Relaxed surfaces of TiAlB4 (P6/mmm)

Miller indices refer to the conventional cell with roughly a = 3.0 Å, c = 6.5 Å. A slab's termination, or an adsorbate's site, needn't be the most stable one. Unless it was free, the lattice is the bulk crystal's, which may come from another functional.

A (10-12) slab (6 Al, 24 B and 6 Ti atoms), relaxed in r2SCAN:
36
Lattice="2.9888 0 0 0 8.3858 0 0 0 25.5889" pbc="T T F"
B 1.494 3.482 7.458
B 0 7.71 7.531
Al 1.494 0.994 7.685
Ti 0 5.143 7.721
B 0 2.877 8.011
B 1.494 7.081 7.981
B 0 1.79 9.409
B 1.494 5.934 9.371
Ti 1.494 3.57 9.782
Al 0 7.759 9.775
B 1.494 1.242 10.079
B 0 5.409 10.058
B 1.494 0.142 11.409
B 0 4.378 11.458
Ti 0 1.987 11.791
Al 1.494 6.176 11.762
B 1.494 3.855 12.143
B 0 7.984 12.089
B 0 6.922 13.446
B 1.494 2.793 13.5
Ti 1.494 0.404 13.798
Al 0 4.601 13.827
B 1.494 6.398 14.131
B 0 2.248 14.18
B 0 1.149 15.51
B 1.494 5.368 15.531
Al 1.494 3.017 15.814
Ti 0 7.206 15.807
B 1.494 0.6 16.18
B 0 4.843 16.218
B 0 3.696 17.608
B 1.494 7.899 17.577
Al 0 1.396 17.904
Ti 1.494 5.633 17.868
B 1.494 3.066 18.058
B 0 7.295 18.131

A (0001) slab (4 Al, 16 B and 4 Ti atoms), relaxed in r2SCAN:
24
Lattice="2.9888 0 0 0 5.1768 0 0 0 27.8943" pbc="T T F"
Al 0 0 7.584
B 0 1.721 9.039
B 0 3.455 9.039
B 1.494 0.866 9.101
B 1.494 4.311 9.101
Ti 1.494 2.588 10.589
Ti 0 0 10.663
B 1.494 0.866 12.337
B 0 1.728 12.321
B 0 3.449 12.321
B 1.494 4.311 12.337
Al 1.494 2.588 13.936
Al 0 0 13.958
B 1.494 0.86 15.573
B 0 1.723 15.558
B 0 3.454 15.558
B 1.494 4.317 15.573
Ti 1.494 2.588 17.231
Ti 0 0 17.306
B 0 1.722 18.793
B 0 3.454 18.793
B 1.494 0.867 18.855
B 1.494 4.31 18.855
Al 1.494 2.588 20.31

A (11-24) slab (10 Al, 40 B and 10 Ti atoms), relaxed in r2SCAN:
60
Lattice="5.1768 0 0 0 8.9025 0 0 0 24.6979" pbc="T T F"
Ti 0 4.915 7.446
Al 0 0.508 7.546
B 0.819 2.774 7.46
B 4.358 2.774 7.46
B 0.807 7.251 7.496
B 4.37 7.251 7.496
Al 2.588 8.327 8.158
B 1.722 1.689 8.44
B 3.455 1.689 8.44
Ti 2.588 3.829 8.405
B 1.741 6.089 8.373
B 3.436 6.089 8.373
B 0.864 0.716 9.635
B 4.313 0.716 9.635
B 0.868 5.14 9.58
B 4.309 5.14 9.58
Al 0 7.327 9.624
Ti 0 2.894 9.663
Al 2.588 6.34 10.587
B 1.726 8.536 10.649
B 3.451 8.536 10.649
Ti 2.588 1.863 10.681
B 1.732 4.11 10.68
B 3.445 4.11 10.68
Ti 0 0.879 11.829
B 0.866 3.14 11.84
B 4.311 3.14 11.84
Al 0 5.322 11.807
B 0.863 7.546 11.785
B 4.314 7.546 11.785
B 1.726 2.104 12.913
B 3.451 2.104 12.913
Al 2.588 4.327 12.891
B 1.722 6.51 12.858
B 3.455 6.51 12.858
Ti 2.588 8.77 12.869
B 0.863 1.113 14.049
B 4.314 1.113 14.049
B 0.857 5.54 14.018
B 4.32 5.54 14.018
Ti 0 7.786 14.016
Al 0 3.309 14.111
Ti 2.588 6.755 15.035
B 1.725 0.031 15.063
B 3.452 0.031 15.063
Al 2.588 2.322 15.074
B 1.721 4.509 15.118
B 3.456 4.509 15.118
B 0.847 3.56 16.325
B 4.33 3.56 16.325
Ti 0 5.82 16.293
B 0.866 7.961 16.258
B 4.311 7.961 16.258
Al 0 1.322 16.54
Al 2.588 0.239 17.151
B 1.782 2.398 17.202
B 3.395 2.398 17.202
B 1.769 6.876 17.238
B 3.408 6.876 17.238
Ti 2.588 4.734 17.251

A (10-13) slab (14 Al, 56 B and 14 Ti atoms), relaxed in r2SCAN:
84
Lattice="5.9776 0 0 1.4944 10.1892 0 0 0 26.4312" pbc="T T F"
Al 5.978 2.411 7.446
B 5.977 4.719 7.654
B 2.989 4.761 7.674
B 1.495 3.996 8.058
B 4.482 3.996 8.058
Ti 1.497 6.257 8.215
Ti 4.48 6.261 8.215
B 1.494 8.767 8.531
B 4.483 8.752 8.508
Al 1.518 0.151 8.943
Al 4.46 0.15 8.945
B 5.978 8.049 8.854
B 2.987 8.05 8.859
B 1.503 2.534 9.113
B 4.475 2.535 9.114
B 2.989 1.871 9.693
B 5.977 1.947 9.763
Ti 2.989 4.202 9.83
Ti 5.977 4.234 9.882
B 2.988 6.647 9.984
B 5.978 6.652 9.99
B 4.481 5.996 10.548
B 1.496 5.997 10.552
Al 1.495 8.366 10.741
Al 4.482 8.369 10.732
B 2.989 0.58 10.845
B 5.978 0.581 10.831
B 2.989 10.113 11.399
B 5.978 10.111 11.398
Ti 1.501 2.287 11.554
Ti 4.476 2.29 11.554
B 1.495 4.687 11.689
B 4.482 4.691 11.692
B 2.989 4.048 12.264
B 5.978 4.051 12.271
Al 2.99 6.394 12.357
Al 5.976 6.397 12.359
B 2.988 8.773 12.49
B 5.978 8.776 12.493
B 1.494 8.112 13.056
B 4.483 8.11 13.053
Ti 2.989 0.326 13.216
Ti 5.978 0.326 13.216
B 2.989 2.732 13.378
B 5.978 2.73 13.375
B 1.494 2.066 13.938
B 4.484 2.068 13.942
Al 1.496 4.444 14.073
Al 4.482 4.448 14.074
B 1.494 6.79 14.16
B 4.483 6.793 14.167
B 2.99 6.151 14.739
B 5.977 6.154 14.742
Ti 2.996 8.552 14.877
Ti 5.971 8.554 14.877
B 1.494 0.73 15.033
B 4.483 0.728 15.032
B 2.989 0.073 15.586
B 5.977 0.071 15.6
Al 2.99 2.472 15.699
Al 5.977 2.475 15.69
B 2.991 4.846 15.883
B 5.976 4.844 15.879
B 1.494 4.19 16.441
B 4.484 4.195 16.447
Ti 1.495 6.608 16.55
Ti 4.483 6.64 16.601
B 1.495 8.895 16.668
B 4.483 8.971 16.739
B 2.997 8.307 17.317
B 5.969 8.308 17.318
Al 1.518 0.502 17.486
Al 4.46 0.502 17.488
B 1.494 2.793 17.578
B 4.485 2.792 17.573
B 2.989 2.09 17.923
B 5.978 2.075 17.9
Ti 2.992 4.58 18.216
Ti 5.975 4.585 18.216
B 2.99 6.845 18.374
B 5.977 6.845 18.373
B 1.495 6.122 18.777
B 4.483 6.081 18.758
Al 1.494 8.431 18.985

A (21-35) slab (14 Al, 56 B and 14 Ti atoms), relaxed in r2SCAN with the first 32 atoms held:
84
Lattice="7.9077 0 0 -1.6945 8.2128 0 0 0 25.6504" pbc="T T F"
Al 5.084 7.366 10.835
B 3.954 5.283 10.914
Ti 4.519 2.969 11.228
B 5.648 5.089 11.176
B 3.389 0.848 11.279
B 5.084 0.654 11.541
Al 2.259 6.784 11.621
B 1.13 4.7 11.7
Ti 1.695 2.386 12.013
B 2.824 4.506 11.962
B 0.565 0.266 12.065
B 2.259 0.071 12.327
Al -0.565 6.201 12.406
B 6.213 4.118 12.486
B 0 3.924 12.748
Ti 6.778 1.803 12.799
B 3.954 7.896 12.851
B 5.648 7.701 13.113
Al 4.519 5.618 13.192
B 3.389 3.535 13.272
B 5.084 3.341 13.534
Ti 3.954 1.22 13.585
B 1.13 7.313 13.637
B 2.824 7.119 13.899
Al 1.695 5.036 13.978
B 0.565 2.952 14.057
B 2.259 2.758 14.319
Ti 1.13 0.638 14.371
B 6.213 6.73 14.423
B 0 6.536 14.685
B 5.648 2.37 14.843
Al 6.778 4.453 14.764
B 1.755 3.676 7.48
B 3.248 3.429 7.692
Al 2.2 1.492 7.876
B -0.538 7.758 7.939
Ti -0.013 5.34 8.145
B 6.766 3.346 8.234
B 1.063 7.576 8.158
B 0.508 3.097 8.392
Al 7.319 0.865 8.468
B 6.164 6.811 8.706
B 4.531 7.092 8.652
Al 4.596 0.265 8.882
B 3.987 2.613 8.914
Ti 5.11 4.685 8.861
B 5.671 2.421 9.162
B 1.711 6.448 9.289
Ti 2.264 4.192 9.648
B 3.4 6.271 9.571
B 1.125 2.103 9.766
B 2.816 1.886 10.027
B -1.133 5.849 10.1
Al 0.027 7.942 10.121
B 0.56 5.679 10.374
B 6.213 1.453 10.51
Ti -0.554 3.548 10.463
B 0.001 1.261 10.768
Ti 6.216 0.062 15.127
B 7.348 2.152 15.103
B 3.404 6.157 15.221
Al 3.916 3.884 15.513
B 5.094 5.946 15.505
B 2.818 1.725 15.586
B 4.521 1.513 15.841
Ti 1.706 7.682 15.87
B 0.551 5.546 15.971
B 2.252 5.377 16.243
B -0.013 1.186 16.47
B 1.696 0.981 16.729
Al 1.047 3.287 16.682
Ti -1.128 7.134 16.781
B 5.659 4.953 16.891
B -0.562 4.752 17.03
Al 6.17 2.682 17.127
B 5.097 0.507 17.202
B 6.763 0.285 17.373
Ti 3.927 6.512 17.487
B 2.817 4.332 17.552
B 4.444 4.043 17.705
Al 3.445 2.001 17.758
B 0.614 8.091 17.913
Ti 1.154 5.927 18.14
B 2.241 7.857 18.134

A (20-23) slab (10 Al, 40 B and 10 Ti atoms), relaxed in r2SCAN with the first 21 atoms held:
60
Lattice="2.9888 0 0 1.4944 15.3098 0 0 0 26.0631" pbc="T T F"
B 2.989 5.377 11.277
Al 1.494 7.216 11.359
B 2.989 9.055 11.44
B 1.494 1.181 11.811
Ti 2.989 3.06 11.916
B 1.494 4.939 12.021
B 1.494 12.375 12.393
Al 2.989 14.214 12.474
B 2.989 0.743 12.555
B 2.989 8.179 12.927
Ti 1.494 10.058 13.032
B 2.989 11.937 13.136
B 1.494 4.064 13.508
Al 2.989 5.903 13.589
B 1.494 7.742 13.67
B 1.494 15.178 14.042
Ti 1.494 1.747 14.147
B 2.989 3.626 14.252
B 2.989 11.062 14.623
Al 1.494 12.901 14.705
B 2.989 14.74 14.786
B 1.494 3.934 7.433
Ti 2.989 5.561 7.564
Al 1.494 1.503 7.994
B 2.989 3.406 8.079
B 1.494 15.143 8.064
B 2.989 10.926 8.53
Ti 1.494 12.622 8.591
B 2.989 14.58 8.59
B 1.494 6.723 8.996
Al 2.989 8.564 9.137
B 1.494 10.403 9.164
B 2.989 2.529 9.601
Ti 1.494 4.375 9.726
B 2.989 6.26 9.76
B 2.989 13.637 10.121
Al 2.989 0.185 10.285
B 1.494 2.077 10.337
B 1.494 9.532 10.704
Ti 2.989 11.346 10.832
B 1.494 13.211 10.871
B 1.494 6.901 15.184
Ti 2.989 8.771 15.212
B 1.494 10.593 15.351
B 2.989 2.705 15.718
Al 1.494 4.55 15.862
B 2.989 6.469 15.931
B 2.989 13.826 16.348
Ti 2.989 0.39 16.389
B 1.494 2.273 16.451
B 1.494 9.722 16.878
B 1.494 13.267 16.897
Al 2.989 11.608 16.973
B 2.989 5.624 17.469
Ti 1.494 7.537 17.462
B 2.989 9.198 17.51
B 1.494 1.489 18.018
B 1.494 5.147 18.088
B 2.989 1.558 18.487
Al 2.989 3.708 18.579

A (21-35) slab (14 Al, 56 B and 14 Ti atoms), relaxed in r2SCAN with the first 33 atoms held:
84
Lattice="7.9077 0 0 -1.6945 8.2128 0 0 0 25.6228" pbc="T T F"
B 3.389 6.254 10.835
B 1.13 2.014 10.938
Ti 2.259 4.134 10.886
B 2.824 1.819 11.2
Al 0 7.949 11.279
B -1.13 5.866 11.359
B 0.565 5.672 11.621
B 6.213 1.431 11.724
Ti -0.565 3.551 11.672
B 0 1.237 11.986
B 3.954 5.283 12.144
Al 5.084 7.366 12.065
B 5.648 5.089 12.406
B 3.389 0.848 12.51
Ti 4.519 2.969 12.458
B 5.084 0.654 12.772
B 1.13 4.7 12.93
Al 2.259 6.784 12.851
Ti 1.695 2.386 13.244
B 2.824 4.506 13.192
B 0.565 0.266 13.296
B 2.259 0.071 13.558
Al -0.565 6.201 13.637
B 6.213 4.118 13.716
Ti 6.778 1.803 14.03
B 0 3.924 13.978
B 3.954 7.896 14.082
B 5.648 7.701 14.343
Al 4.519 5.618 14.423
B 3.389 3.535 14.502
Ti 3.954 1.22 14.816
B 5.084 3.341 14.764
B 1.13 7.313 14.867
B 6.83 0.748 7.592
Al -0.039 2.727 7.6
B 0.511 0.519 7.807
Ti 5.623 6.544 7.842
B 4.567 4.512 7.872
B 6.201 4.291 8.113
Al 5.093 2.1 8.151
B 3.971 0.055 8.303
B 3.915 8.008 8.345
Al 2.346 1.469 8.541
Ti 2.881 5.86 8.544
B 1.685 3.799 8.602
B 3.382 3.603 8.767
B -0.529 7.578 8.915
Ti 0.012 5.264 9.248
B 1.148 7.406 9.197
B 6.76 3.286 9.45
B 0.567 3.056 9.712
Al 7.375 0.901 9.78
B 4.519 7.037 9.773
B 6.223 6.852 10.042
Ti 5.079 4.723 10.139
B 3.946 2.625 10.158
B 5.639 2.436 10.439
Al 4.492 0.308 10.504
B 1.69 6.441 10.551
B 2.829 7.133 15.14
Al 1.713 5.047 15.197
B 0.563 2.905 15.274
Ti 1.149 0.637 15.525
B 2.266 2.712 15.533
B 6.222 6.716 15.645
Al 6.733 4.396 15.95
B 0.011 6.536 15.927
B 5.631 2.297 16.06
B 7.348 2.075 16.324
Ti 6.206 0.111 16.441
B 3.384 6.155 16.465
B 5.055 5.993 16.755
B 2.831 1.712 16.895
B 4.505 1.46 17.03
Al 3.943 3.829 17.132
Ti 1.694 7.711 17.154
B 2.286 5.269 17.373
B 0.651 5.546 17.378
B 0.047 1.006 17.542
Al 1.101 3.219 17.52
B 1.662 0.813 17.793
B 5.746 4.884 17.845
Ti -1.106 7.053 17.849
B -0.63 4.69 18.046

A (21-30) slab (11 Al, 44 B and 11 Ti atoms), relaxed in r2SCAN:
66
Lattice="6.5972 0 0 0 7.9077 0 0 0 25.7876" pbc="T T F"
Al 3.68 2.564 7.834
B 2.311 4.457 7.846
B 2.419 6.049 7.865
B 5.445 1.115 8.132
Ti 0.631 2.748 8.051
Al 4.464 5.555 8.118
B 2.099 1.145 8.5
B 5.547 7.379 8.456
B 2.026 7.379 8.7
Ti 0.52 5.62 8.947
B 5.447 3.929 9.139
Al 3.848 0.423 9.544
B 5.37 2.259 9.459
B 1.992 3.929 9.478
B 1.991 2.244 9.819
Ti 0.361 0.579 9.93
B 5.331 6.773 10.091
B 5.284 5.078 10.42
B 1.907 6.781 10.405
Al 3.699 3.435 10.716
B 1.902 5.074 10.779
Ti 0.234 3.382 10.948
B 5.175 1.689 11.111
B 5.139 0.001 11.412
B 1.795 1.693 11.434
Al 3.603 6.201 11.639
B 1.768 7.898 11.728
Ti 0.138 6.216 11.906
B 5.09 4.52 12.088
B 5.002 2.824 12.419
B 1.696 4.523 12.41
B 1.653 2.825 12.74
Ti 0 1.13 12.894
Al 3.299 1.13 12.894
B 4.944 7.342 13.048
B 4.901 5.644 13.378
B 1.595 7.343 13.369
B 1.507 5.647 13.7
Ti 6.459 3.951 13.882
B 4.83 2.269 14.06
Al 2.994 3.966 14.149
B 4.802 0.566 14.353
B 1.458 2.259 14.375
B 1.422 0.57 14.677
Ti 6.364 6.785 14.84
B 4.695 5.093 15.008
Al 2.898 6.732 15.072
B 4.69 3.386 15.382
B 1.314 5.089 15.368
B 1.266 3.394 15.697
Ti 6.236 1.681 15.858
B 4.607 0.016 15.968
Al 2.749 1.837 16.243
B 1.227 0 16.328
B 4.605 6.238 16.309
B 1.151 6.238 16.649
Ti 6.077 4.547 16.84
B 4.571 2.788 17.088
B 4.498 1.114 17.287
B 1.05 2.788 17.332
B 1.152 1.144 17.656
Al 2.133 4.612 17.669
Ti 5.966 7.419 17.737
B 4.178 4.118 17.923
B 4.286 5.71 17.942
Al 2.917 7.603 17.954

A (21-30) slab (17 Al, 68 B and 17 Ti atoms), relaxed in r2SCAN:
102
Lattice="6.5972 0 0 0 7.9077 0 0 0 31.6576" pbc="T T F"
B 2.068 4.457 7.761
B 2.113 6.039 7.753
Al 3.401 2.592 7.915
Ti 0.322 2.726 8.049
Al 4.143 5.553 8.233
B 5.127 1.107 8.252
B 1.827 1.128 8.409
B 1.801 7.375 8.603
B 5.219 7.381 8.572
Ti 0.248 5.622 8.953
B 5.206 3.937 9.227
B 1.804 3.927 9.385
B 5.122 2.263 9.556
Al 3.507 0.439 9.738
B 1.799 2.24 9.718
Ti 0.148 0.574 9.939
B 5.104 6.778 10.206
B 1.765 6.775 10.305
B 5.081 5.076 10.527
B 1.758 5.08 10.666
Ti 0.093 3.381 10.944
Al 3.432 3.427 10.869
B 5.03 1.695 11.215
B 1.744 1.684 11.327
B 5.021 0 11.532
B 1.73 7.903 11.611
Al 3.382 6.204 11.816
Ti 0.067 6.216 11.913
B 5.004 4.518 12.198
B 1.711 4.516 12.283
B 4.984 2.822 12.531
B 1.716 2.824 12.608
Ti 0.039 1.132 12.928
Al 3.343 1.123 12.861
B 1.712 7.335 13.239
B 4.967 7.344 13.178
B 4.957 5.646 13.506
B 1.703 5.645 13.577
Ti 0.023 3.955 13.887
Al 3.32 3.958 13.868
B 1.694 2.261 14.23
B 4.939 2.261 14.17
B 1.692 0.562 14.544
B 4.942 0.564 14.492
Al 3.312 6.778 14.838
Ti 0.014 6.775 14.853
B 4.928 5.085 15.146
B 1.681 5.084 15.207
B 1.679 3.388 15.534
B 4.923 3.391 15.481
Ti 0 1.695 15.829
Al 3.299 1.695 15.829
B 4.918 0.001 16.124
B 1.674 7.906 16.176
B 1.669 6.211 16.512
B 4.916 6.213 16.451
Al 3.285 4.519 16.82
Ti 6.583 4.521 16.805
B 4.906 2.827 17.114
B 1.656 2.825 17.166
B 4.903 1.128 17.428
B 1.658 1.128 17.488
Al 3.277 7.339 17.79
Ti 6.574 7.342 17.77
B 4.895 5.652 18.081
B 1.64 5.651 18.151
B 4.886 3.962 18.418
B 1.63 3.953 18.48
Ti 6.558 2.257 18.73
Al 3.255 2.266 18.797
B 4.881 0.565 19.049
B 1.613 0.567 19.126
B 4.886 6.781 19.374
B 1.593 6.779 19.459
Ti 6.53 5.081 19.745
Al 3.215 5.093 19.841
B 4.867 3.393 20.046
B 1.576 3.389 20.125
B 4.853 1.705 20.33
B 1.567 1.694 20.443
Ti 6.504 0.008 20.713
Al 3.165 7.869 20.789
B 4.839 6.216 20.992
B 1.516 6.221 21.131
B 4.832 4.522 21.353
B 1.493 4.519 21.452
Ti 6.449 2.815 21.719
B 4.798 1.149 21.94
Al 3.09 2.95 21.92
B 1.476 1.126 22.101
B 4.793 7.37 22.272
B 1.391 7.36 22.431
Ti 6.349 5.675 22.704
B 1.378 3.915 23.086
B 4.796 3.922 23.054
B 4.77 2.261 23.249
B 1.47 2.282 23.406
Al 2.454 5.744 23.424
Ti 6.275 0.663 23.609
Al 3.196 0.797 23.743
B 4.484 5.258 23.904
B 4.529 6.839 23.897

A (11-21) slab (16 Al, 64 B and 16 Ti atoms), relaxed in r2SCAN:
96
Lattice="5.1768 0 0 0 13.5286 0 0 0 26.3599" pbc="T T F"
Al 0 3.17 7.496
B 1.78 4.362 7.79
B 3.397 4.362 7.79
Al 0 9.072 7.897
B 0.766 11.255 7.852
B 4.411 11.255 7.852
Al 2.588 2.289 7.994
Ti 0 6.246 8.061
Ti 2.588 12.97 8.086
B 0.836 1.108 8.319
B 4.341 1.108 8.319
B 1.752 7.788 8.274
B 3.425 7.788 8.274
B 1.747 11.138 9.185
B 3.43 11.138 9.185
B 0.849 4.384 9.25
B 4.328 4.384 9.25
Ti 2.588 5.908 9.425
Ti 0 12.745 9.433
B 1.724 0.869 9.803
B 3.453 0.869 9.803
B 0.869 7.58 9.773
B 4.307 7.58 9.773
Al 2.588 9.16 9.899
Al 0 2.454 10.242
B 1.73 4.075 10.696
B 3.446 4.075 10.696
B 0.859 10.842 10.653
B 4.318 10.842 10.653
Ti 0 5.726 10.987
Ti 2.588 12.489 10.962
B 0.862 0.566 11.298
B 4.315 0.566 11.298
B 1.733 7.324 11.263
B 3.443 7.324 11.263
Al 0 8.95 11.566
Al 2.588 2.176 11.665
B 0.862 3.778 12.144
B 4.315 3.778 12.144
B 1.724 10.567 12.109
B 3.452 10.567 12.109
Ti 2.588 5.412 12.461
Ti 0 12.186 12.469
B 0.867 7.08 12.746
B 4.31 7.08 12.746
B 1.724 0.301 12.776
B 3.452 0.301 12.776
Al 2.588 8.668 13.108
Al 0 1.889 13.252
B 1.722 3.477 13.614
B 3.455 3.477 13.614
B 0.864 10.257 13.584
B 4.313 10.257 13.584
Ti 0 5.145 13.899
Ti 2.588 11.9 13.891
B 1.727 6.779 14.216
B 3.45 6.779 14.216
B 0.864 13.519 14.251
B 4.313 13.519 14.251
Al 0 8.381 14.695
Al 2.588 1.607 14.794
B 0.855 3.234 15.097
B 4.322 3.234 15.097
B 1.727 9.991 15.062
B 3.45 9.991 15.062
Ti 2.588 4.831 15.373
Ti 0 11.597 15.398
B 0.858 6.483 15.664
B 4.319 6.483 15.664
B 1.729 13.244 15.706
B 3.447 13.244 15.706
Al 2.588 8.103 16.117
Al 0 1.398 16.461
B 1.719 2.977 16.587
B 3.458 2.977 16.587
B 0.865 9.689 16.557
B 4.312 9.689 16.557
Ti 0 4.649 16.935
Ti 2.588 11.341 16.927
B 1.74 6.173 17.109
B 3.437 6.173 17.109
B 0.842 12.948 17.175
B 4.335 12.948 17.175
B 1.753 9.449 18.041
B 3.424 9.449 18.041
B 0.836 2.769 18.086
B 4.341 2.769 18.086
Ti 2.588 4.311 18.299
Ti 0 11.116 18.273
Al 0 8.268 18.366
Al 2.588 1.485 18.463
B 1.823 12.831 18.508
B 3.354 12.831 18.508
B 0.809 6.195 18.57
B 4.368 6.195 18.57
Al 2.588 7.388 18.864

A (21-34) slab (13 Al, 52 B and 13 Ti atoms), relaxed in r2SCAN:
78
Lattice="7.9077 0 0 3.389 7.6705 0 0 0 25.9427" pbc="T T F"
B 9.651 4.037 7.476
B 3.233 3.766 7.703
Ti 7.876 5.684 8.038
Al 2.17 1.873 8.065
B 6.764 3.752 8.264
B 4.563 7.603 8.322
B 8.415 3.516 8.46
B 6.204 7.348 8.497
Al 7.359 1.341 8.771
Ti 5.134 5.187 8.752
B 3.988 3.072 8.99
B 9.597 7.007 9.08
Al 4.59 0.795 9.29
B 5.671 2.915 9.267
B 3.382 6.822 9.271
Ti 2.261 4.753 9.579
B 9.034 2.651 9.914
B 6.782 6.435 9.9
B 2.815 2.468 10.186
B 8.476 6.298 10.194
Al 1.722 0.331 10.494
Ti 7.352 4.184 10.477
B 6.22 2.118 10.726
B 3.957 5.952 10.714
B 7.912 1.936 11.012
B 5.642 5.753 10.996
Ti 4.52 3.671 11.261
Al 10.158 7.523 11.269
B 3.389 1.578 11.541
B 9.039 5.446 11.6
B 5.089 1.422 11.818
B 2.829 5.292 11.855
Al 7.35 7.022 12.113
Ti 1.693 3.18 12.167
B 0.564 1.08 12.403
B 6.209 4.948 12.427
B 2.258 0.911 12.69
B 7.905 4.786 12.724
Ti 6.778 2.679 12.971
Al 4.519 6.515 12.971
B 5.651 0.573 13.219
B 3.39 4.447 13.253
B 7.347 0.41 13.516
B 5.084 4.279 13.539
Ti 3.955 2.178 13.775
Al 9.595 6.007 13.83
B 2.82 0.067 14.088
B 8.467 3.937 14.124
B 7.906 7.583 14.343
B 2.26 3.78 14.402
Ti 1.129 1.688 14.682
Al 6.787 5.506 14.673
B 5.644 3.422 14.93
B 3.395 7.276 14.947
B 7.336 3.24 15.217
B 5.081 7.077 15.229
Al 3.926 5.028 15.449
Ti 6.204 1.175 15.465
B 8.469 6.731 15.749
B 2.833 2.891 15.757
B 4.522 2.708 16.029
B 10.163 6.595 16.043
Ti 3.388 0.606 16.363
B 7.885 2.443 16.676
Al 8.966 4.564 16.652
B 5.656 6.207 16.672
B 7.348 6.023 16.862
B 1.66 2.287 16.952
Ti 0.514 0.172 17.191
Al 6.197 4.018 17.171
B 2.834 5.681 17.446
B 5.141 1.843 17.483
B 4.474 5.426 17.62
B 6.792 1.606 17.679
Al 3.479 3.486 17.878
Ti 9.069 7.345 17.904
B 2.415 1.593 18.24
B 3.905 1.322 18.467

A (21-32) slab (11 Al, 44 B and 11 Ti atoms), relaxed in r2SCAN:
66
Lattice="7.2426 0 0 2.4668 7.5131 0 0 0 24.4052" pbc="T T F"
B 1.526 0.594 7.495
Al 3.633 1.658 7.599
B 6.036 4.416 7.563
Al 3.854 4.575 7.621
Ti 8.468 5.575 7.611
B 3.274 6.681 7.6
B 5.456 2.959 7.667
B 2.084 3.5 8.257
B 7.049 7.206 8.317
Ti 6.565 0.791 8.418
B 1.466 1.933 8.472
B 6.375 5.676 8.565
B 2.701 6.245 9.217
B 5.084 2.468 9.274
Ti 7.201 3.568 9.301
Al 4.855 7.216 9.347
B 2.134 4.648 9.532
B 4.498 0.875 9.568
B 0.886 1.501 10.121
B 5.714 5.248 10.168
Al 2.994 2.623 10.276
Ti 7.843 6.326 10.351
B 5.099 3.67 10.502
B 2.734 7.443 10.452
B 3.866 0.502 11.126
B 1.499 4.262 11.098
Al 3.631 5.33 11.198
Ti 6.002 1.601 11.268
B 0.902 2.679 11.388
B 5.73 6.436 11.44
B 9.403 7.028 12.037
B 4.48 3.28 12.056
Al 1.771 0.607 12.203
Ti 6.626 4.364 12.203
B 8.772 5.448 12.349
B 3.849 1.7 12.369
B 7.522 2.292 12.965
B 5.108 6.049 13.017
Ti 7.249 7.127 13.137
Al 2.378 3.398 13.207
B 6.919 0.713 13.279
B 4.51 4.466 13.307
B 8.153 5.058 13.903
B 3.275 1.285 13.954
Ti 5.409 2.402 14.054
Al 3.015 6.105 14.129
B 7.538 3.48 14.238
B 5.124 7.227 14.285
B 6.287 0.34 14.837
B 3.875 4.08 14.873
Al 1.154 1.512 15.058
Ti 6.051 5.16 15.104
B 8.167 6.26 15.131
B 3.309 2.483 15.188
B 6.877 3.052 15.84
B 4.544 6.795 15.933
Ti 4.22 0.424 15.988
B 6.203 1.522 16.089
B 3.925 5.228 16.149
B 7.796 5.769 16.738
B 2.736 2.047 16.805
Ti 4.784 3.153 16.794
Al 2.156 4.153 16.785
B 7.216 4.312 16.843
Al 2.376 7.07 16.807
B 2.017 0.621 16.91
